Relaxed surfaces of VS2 (P-3m1)

Miller indices refer to the conventional cell with roughly a = 3.3 Å, c = 5.9 Å. A slab's termination, or an adsorbate's site, needn't be the most stable one. Unless it was free, the lattice is the bulk crystal's, which may come from another functional.

A (0001) slab (4 S and 2 V atoms, net moment 1.4 μB), relaxed in RPBE:
6
Lattice="3.2569 0 0 -1.6285 2.8206 0 0 0 23.1804" pbc="T T F"
S 1.628 0.94 6.206
V 0 0 7.663
S 0 1.88 9.119
S 1.628 0.94 14.061
V 0 0 15.518
S 0 1.88 16.974

A (0001) slab (12 S and 6 V atoms, net moment 4.3 μB), relaxed in RPBE with the first 9 atoms held:
18
Lattice="0 5.6412 0 -4.8854 2.8206 0 0 0 23.1804" pbc="T T F"
S -1.628 0.94 4.956
S -3.257 3.761 4.956
S 0 3.761 4.956
V 0 0 6.413
V -1.628 2.821 6.413
V -3.257 5.641 6.413
S -3.257 1.88 7.869
S 0 1.88 7.869
S -1.628 4.701 7.869
S -1.628 0.94 12.766
S -3.257 3.761 12.766
S 0 3.761 12.766
V 0 0 14.224
V -1.629 2.821 14.224
V -3.257 5.641 14.224
S -3.257 1.88 15.682
S 0 1.88 15.681
S -1.628 4.701 15.682

A (0001) slab with OH added as an adsorbate (1 H, 1 O, 12 S and 6 V atoms, net moment 2.1 μB), relaxed in RPBE with the first 9 atoms held:
20
Lattice="0 5.6412 0 -4.8854 2.8206 0 0 0 23.1804" pbc="T T F"
S -1.628 0.94 4.956
S -3.257 3.761 4.956
S 0 3.761 4.956
V 0 0 6.413
V -1.628 2.821 6.413
V -3.257 5.641 6.413
S -3.257 1.88 7.869
S 0 1.88 7.869
S -1.628 4.701 7.869
S -1.628 0.982 12.766
S -3.234 3.743 12.864
S -0.023 3.743 12.864
V -3.195 5.665 14.257
V -0.062 5.665 14.257
V -1.628 2.839 14.455
O -1.628 6.5 15.364
S -3.447 3.878 15.757
S -4.695 6.698 15.757
H -1.628 6.507 16.342
S -1.628 3.317 16.932

A (0001) slab with OH added as an adsorbate (1 H, 1 O, 12 S and 6 V atoms, net moment 4.1 μB), relaxed in RPBE with the first 9 atoms held:
20
Lattice="0 5.6412 0 -4.8854 2.8206 0 0 0 23.1804" pbc="T T F"
S -1.628 0.94 4.956
S -3.257 3.761 4.956
S 0 3.761 4.956
V 0 0 6.413
V -1.628 2.821 6.413
V -3.257 5.641 6.413
S -3.257 1.88 7.869
S 0 1.88 7.869
S -1.628 4.701 7.869
S -1.628 0.94 12.706
S -3.257 3.761 12.748
S 0 3.761 12.878
V -0.004 0.087 14.232
V -1.702 2.774 14.232
V -3.18 5.601 14.232
O -1.628 0.94 15.356
S -3.257 3.761 15.732
S 0 3.761 15.659
H -1.628 0.94 16.335
S 0 3.761 17.63

A (0001) slab with N added as an adsorbate (1 N, 12 S and 6 V atoms, net moment 2 μB), relaxed in RPBE with the first 9 atoms held:
19
Lattice="0 5.6412 0 -4.8854 2.8206 0 0 0 23.1804" pbc="T T F"
S -1.628 0.94 4.956
S -3.257 3.761 4.956
S 0 3.761 4.956
V 0 0 6.413
V -1.628 2.821 6.413
V -3.257 5.641 6.413
S -3.257 1.88 7.869
S 0 1.88 7.869
S -1.628 4.701 7.869
S -3.1 3.777 12.815
S -0.029 3.778 12.816
S -1.564 6.437 12.815
V -1.566 2.51 14.215
V -4.585 2.921 14.215
V -3.429 5.74 14.214
S -4.82 4.665 15.745
S -3.193 7.484 15.745
S -1.563 4.663 15.773
N -1.572 4.669 17.307
